Relaxed surfaces of VY3Pd12 (Im-3m)

Miller indices refer to the conventional cell with roughly a = 8.1 Å. A slab's termination, or an adsorbate's site, needn't be the most stable one. Unless it was free, the lattice is the bulk crystal's, which may come from another functional.

A (111) slab (72 Pd, 6 V and 18 Y atoms), relaxed in r2SCAN:
96
Lattice="11.4393 0 0 5.7197 9.9067 0 0 0 27.0917" pbc="T T F"
Y 2.866 1.654 7.671
Pd 5.72 1.653 7.73
Y 8.574 1.654 7.671
Pd 4.292 4.127 7.73
Pd 7.148 4.127 7.73
Pd 10.067 4.191 7.747
Pd 12.811 4.191 7.747
Y 5.72 6.598 7.671
Pd 8.663 6.623 7.747
Pd 14.215 6.623 7.747
Pd 10.035 8.999 7.747
Pd 12.843 8.999 7.747
Pd 11.439 1.616 7.812
Pd 7.119 9.099 7.812
Pd 15.759 9.099 7.812
V 11.439 6.604 7.93
V 0 0 9.952
Pd 2.794 0.018 10.028
Pd 8.646 0.018 10.028
Pd 1.413 2.41 10.028
Pd 10.027 2.41 10.028
Y 8.586 4.957 10.027
Y 14.293 4.957 10.027
Pd 4.339 7.478 10.028
Pd 7.101 7.478 10.028
Y 11.439 9.899 10.027
Pd 4.317 2.492 10.091
Pd 7.123 2.492 10.091
Pd 5.72 4.922 10.091
Pd 11.439 4.972 10.057
Pd 10.025 7.421 10.057
Pd 12.853 7.421 10.057
Pd 1.391 0.803 12.307
Pd 10.048 0.803 12.307
Pd 5.72 8.3 12.307
Pd 4.32 0.886 12.368
Pd 7.119 0.886 12.368
Pd 2.927 3.299 12.368
V 5.72 3.302 12.411
Pd 8.512 3.299 12.368
Y 11.439 3.289 12.397
Pd 4.327 5.722 12.368
Pd 7.113 5.722 12.368
Y 8.568 8.262 12.397
Y 14.311 8.262 12.397
Pd 10.043 5.798 12.458
Pd 12.836 5.798 12.458
Pd 11.439 8.217 12.458
Pd 5.72 1.69 14.634
Pd 4.323 4.109 14.634
Pd 7.116 4.109 14.634
Y 2.848 1.644 14.695
Y 8.591 1.644 14.695
Pd 10.046 4.184 14.723
Pd 12.832 4.184 14.723
Y 5.72 6.618 14.695
Pd 8.647 6.608 14.723
V 11.439 6.604 14.68
Pd 14.232 6.608 14.723
Pd 10.04 9.021 14.723
Pd 12.839 9.021 14.723
Pd 11.439 1.607 14.785
Pd 7.111 9.103 14.785
Pd 15.768 9.103 14.785
Pd 4.306 2.486 17.035
Pd 7.134 2.486 17.035
Pd 5.72 4.935 17.035
Pd 11.439 4.985 17.001
Pd 10.037 7.414 17.001
Pd 12.842 7.414 17.001
V 0 0 17.14
Y 5.72 0.008 17.065
Pd 10.058 2.429 17.064
Pd 12.821 2.429 17.064
Y 2.867 4.949 17.065
Y 8.573 4.949 17.065
Pd 7.132 7.496 17.064
Pd 15.746 7.496 17.064
Pd 8.514 9.889 17.064
Pd 14.365 9.889 17.064
V 5.72 3.302 19.161
Pd 1.4 0.808 19.279
Pd 10.04 0.808 19.279
Pd 4.316 0.907 19.345
Pd 7.124 0.907 19.345
Pd 2.944 3.284 19.345
Pd 8.496 3.284 19.345
Pd 4.348 5.716 19.345
Pd 7.092 5.716 19.345
Pd 5.72 8.291 19.279
Y 11.439 3.308 19.42
Pd 10.012 5.78 19.362
Pd 12.867 5.78 19.362
Y 8.585 8.253 19.42
Pd 11.439 8.253 19.362
Y 14.294 8.253 19.42

A (110) slab (48 Pd, 4 V and 12 Y atoms), relaxed in r2SCAN with the first 32 atoms held:
64
Lattice="8.0888 0 0 0 11.4393 0 0 0 25.3451" pbc="T T F"
Pd 2.073 1.394 10.438
Pd 6.016 1.394 10.438
Pd 1.972 4.325 10.438
Pd 6.117 4.325 10.438
Pd 1.972 7.114 10.438
Pd 6.117 7.114 10.438
Pd 2.073 10.045 10.438
Pd 6.016 10.045 10.438
Pd 4.044 0 11.833
Pd 0 5.72 11.833
Y 0 2.86 11.904
Y 4.044 2.86 11.904
Y 0 8.579 11.904
Y 4.044 8.579 11.904
Pd 0 0 11.975
Pd 4.044 5.72 11.975
Pd 1.972 1.394 13.37
Pd 6.117 1.394 13.37
Pd 2.073 4.325 13.37
Pd 6.016 4.325 13.37
Pd 2.073 7.114 13.37
Pd 6.016 7.114 13.37
Pd 1.972 10.045 13.37
Pd 6.117 10.045 13.37
V 0 0 14.764
Y 4.044 0 14.764
Pd 0 2.788 14.764
Pd 4.044 2.931 14.764
Y 0 5.72 14.764
V 4.044 5.72 14.764
Pd 4.044 8.508 14.764
Pd 0 8.651 14.764
Pd 2.267 1.386 7.764
Pd 5.822 1.386 7.764
Pd 1.778 4.334 7.764
Pd 6.311 4.334 7.764
Pd 1.778 7.105 7.764
Pd 6.311 7.105 7.764
Pd 2.267 10.054 7.764
Pd 5.822 10.054 7.764
Y 0 0 8.895
Y 4.044 5.72 8.895
V 4.044 0 9.129
Pd 0 2.795 9.06
Pd 4.044 2.925 9.06
V 0 5.72 9.129
Pd 4.044 8.514 9.06
Pd 0 8.645 9.06
Pd 1.99 1.421 16.212
Pd 6.099 1.421 16.212
Pd 2.055 4.298 16.212
Pd 6.034 4.298 16.212
Pd 2.055 7.141 16.212
Pd 6.034 7.141 16.212
Pd 1.99 10.018 16.212
Pd 6.099 10.018 16.212
Pd 0 0 17.407
Pd 4.044 5.72 17.407
Pd 4.044 0 17.537
Y 4.044 2.85 17.531
Y 0 2.87 17.531
Pd 0 5.72 17.537
Y 0 8.569 17.531
Y 4.044 8.59 17.531

A (100) slab (48 Pd, 4 V and 12 Y atoms, net moment 0.7 μB), relaxed in r2SCAN with the first 32 atoms held:
64
Lattice="8.0888 0 0 0 8.0888 0 0 0 29.5059" pbc="T T F"
Pd 4.044 2.073 11.694
Pd 2.073 4.044 11.694
Pd 6.016 4.044 11.694
Pd 4.044 6.016 11.694
Pd 1.972 0 11.795
Pd 6.117 0 11.795
Pd 0 1.972 11.795
Pd 0 6.117 11.795
V 0 0 13.767
Y 4.044 0 13.767
Pd 1.972 1.972 13.767
Pd 6.117 1.972 13.767
Y 0 4.044 13.767
Y 4.044 4.044 13.767
Pd 1.972 6.117 13.767
Pd 6.117 6.117 13.767
Pd 1.972 0 15.739
Pd 6.117 0 15.739
Pd 0 1.972 15.739
Pd 0 6.117 15.739
Pd 4.044 2.073 15.84
Pd 2.073 4.044 15.84
Pd 6.016 4.044 15.84
Pd 4.044 6.016 15.84
Y 0 0 17.811
Y 4.044 0 17.811
Pd 2.073 2.073 17.811
Pd 6.016 2.073 17.811
Y 0 4.044 17.811
V 4.044 4.044 17.811
Pd 2.073 6.016 17.811
Pd 6.016 6.016 17.811
Pd 2.042 0 7.737
Pd 6.046 0 7.737
Pd 0 2.042 7.737
Pd 0 6.046 7.737
Pd 4.044 2.113 7.808
Pd 2.113 4.044 7.808
Pd 5.975 4.044 7.808
Pd 4.044 5.975 7.808
V 4.044 4.044 9.613
Y 0 0 9.673
Y 4.044 0 9.707
Pd 2.064 2.064 9.735
Pd 6.025 2.064 9.735
Y 0 4.044 9.707
Pd 2.064 6.025 9.735
Pd 6.025 6.025 9.735
Pd 2.018 0 19.853
Pd 6.071 0 19.853
Pd 0 2.018 19.853
Pd 4.044 2.078 19.857
Pd 2.078 4.044 19.857
Pd 6.011 4.044 19.857
Pd 4.044 6.011 19.857
Pd 0 6.071 19.853
V 0 0 21.592
Pd 1.962 1.962 21.753
Pd 6.126 1.962 21.753
Pd 1.962 6.126 21.753
Pd 6.126 6.126 21.753
Y 4.044 0 21.905
Y 0 4.044 21.905
Y 4.044 4.044 21.935

A (210) slab (72 Pd, 6 V and 18 Y atoms, net moment 0.9 μB), relaxed in r2SCAN with the first 40 atoms held:
96
Lattice="8.0888 0 0 0 18.0871 0 0 0 27.8707" pbc="T T F"
Y 0 1.809 12.149
V 4.044 1.809 12.149
Y 0 10.852 12.149
Y 4.044 10.852 12.149
Pd 1.972 15.351 12.104
Pd 6.117 15.351 12.104
Pd 1.972 6.353 12.194
Pd 6.117 6.353 12.194
Pd 2.073 0.045 13.031
Pd 6.016 0.045 13.031
Pd 4.044 4.454 13.031
Pd 0 13.588 12.986
Pd 0 4.589 13.076
Pd 1.972 8.998 13.076
Pd 6.117 8.998 13.076
Pd 4.044 13.543 13.121
Pd 2.073 2.691 13.913
Pd 6.016 2.691 13.913
V 0 7.235 13.958
Y 4.044 7.235 13.958
Pd 2.073 11.779 14.003
Pd 6.016 11.779 14.003
Y 0 16.278 13.958
Y 4.044 16.278 13.958
Pd 4.044 0.927 14.795
Pd 1.972 5.471 14.84
Pd 6.117 5.471 14.84
Pd 0 9.88 14.84
Pd 0 0.882 14.93
Pd 4.044 10.016 14.885
Pd 2.073 14.425 14.885
Pd 6.016 14.425 14.885
Pd 1.972 8.117 15.722
Pd 6.117 8.117 15.722
Y 0 3.617 15.767
Y 4.044 3.617 15.767
Y 0 12.661 15.767
V 4.044 12.661 15.767
Pd 1.972 17.205 15.812
Pd 6.117 17.205 15.812
Pd 2.154 10.791 7.85
Pd 5.935 10.791 7.85
Y 0 9.07 8.481
Pd 1.771 13.598 8.714
Pd 6.318 13.598 8.714
V 4.044 9.203 8.808
Pd 0 11.703 9.446
Pd 2.061 7.353 9.54
Pd 6.028 7.353 9.54
Pd 4.044 11.836 9.477
Pd 1.802 16.227 9.57
Pd 6.287 16.227 9.57
Pd 4.044 2.643 9.73
Y 4.044 14.559 10.227
Y 0 5.346 10.289
Y 4.044 5.405 10.278
Pd 2.033 9.949 10.368
Pd 6.055 9.949 10.368
V 0 14.462 10.429
Pd 2.09 0.902 10.467
Pd 5.999 0.902 10.467
Pd 4.044 8.143 11.245
Pd 4.044 17.213 11.213
Pd 2.042 3.635 11.289
Pd 6.047 3.635 11.289
Pd 0 8.074 11.273
Pd 1.987 12.711 11.252
Pd 6.102 12.711 11.252
Pd 0 17.212 11.286
Pd 2.008 1.779 16.645
Pd 6.081 1.779 16.645
Pd 0 6.379 16.564
Pd 4.044 6.356 16.697
Pd 2.057 10.826 16.685
Pd 6.032 10.826 16.685
Pd 4.044 15.274 16.668
Pd 0 15.409 16.696
V 0 0.089 17.549
Pd 2.015 4.535 17.513
Pd 6.074 4.535 17.513
Y 0 9.02 17.488
Y 4.044 9.012 17.472
Pd 2.063 13.518 17.595
Pd 6.026 13.518 17.595
Y 4.044 18.085 17.622
Pd 4.044 11.811 18.27
Pd 0 2.616 18.356
Pd 4.044 2.667 18.418
Pd 0 11.733 18.38
Pd 2.013 16.216 18.444
Pd 6.076 16.216 18.444
Pd 1.893 0.82 19.187
Pd 6.195 0.82 19.187
Y 0 14.431 19.299
Y 4.044 14.548 19.291
Pd 0 17.123 19.976
